Relaxed crystal structures

Sr2IrO3 (Immm), relaxed in r2SCAN:
{"group": "Immm", "cell": {"a": 3.664, "b": 3.826, "c": 12.957}, "sites": [["Sr", "4i", 0, 0, 0.3513], ["Ir", "2a", 0, 0, 0], ["O", "2d", 0.5, 0, 0.5], ["O", "4i", 0, 0, 0.1614]]}

Ca2IrO3 (Immm), relaxed in r2SCAN:
{"group": "Immm", "cell": {"a": 3.287, "b": 3.814, "c": 12.474}, "sites": [["Ca", "4i", 0, 0, 0.3481], ["Ir", "2a", 0, 0, 0], ["O", "2d", 0.5, 0, 0.5], ["O", "4i", 0, 0, 0.1664]]}

Ca2RhO3 (Immm), relaxed in r2SCAN:
{"group": "Immm", "cell": {"a": 3.265, "b": 3.809, "c": 12.47}, "sites": [["Ca", "4i", 0, 0, 0.348], ["Rh", "2a", 0, 0, 0], ["O", "2d", 0.5, 0, 0.5], ["O", "4i", 0, 0, 0.1658]]}

Sr2OsO3 (Immm), relaxed in r2SCAN:
{"group": "Immm", "cell": {"a": 3.651, "b": 3.796, "c": 13.129}, "sites": [["Sr", "4i", 0, 0, 0.3496], ["Os", "2a", 0, 0, 0], ["O", "2d", 0.5, 0, 0.5], ["O", "4i", 0, 0, 0.1611]]}
